Relaxed crystal structures

ZrVO4 (I41/a), relaxed in r2SCAN:
{"group": "I4_1/a", "origin": 2, "cell": {"a": 4.928, "c": 10.533}, "sites": [["Zr", "4b", 0, 0.25, 0.625], ["V", "4a", 0, 0.25, 0.125], ["O", "16f", 0.1764, 0.9805, 0.207]]}

ZrVO4 (C2/c), relaxed in r2SCAN:
{"group": "I2/a", "cell": {"a": 4.853, "b": 10.411, "c": 4.993, "beta": 96.85}, "sites": [["Zr", "4e", 0.25, 0.6309, 0], ["V", "4e", 0.25, 0.0971, 0], ["O", "8f", 0.0301, 0.0355, 0.2562], ["O", "8f", 0.5148, 0.2065, 0.1498]]}

CrUO4 (Pbcn), relaxed in r2SCAN:
{"group": "Pbcn", "cell": {"a": 4.872, "b": 11.81, "c": 5.084}, "sites": [["Cr", "4c", 0, 0.0633, 0.25], ["U", "4c", 0, 0.3328, 0.25], ["O", "8d", 0.2209, 0.1883, 0.096], ["O", "8d", 0.2754, 0.4485, 0.0701]]}
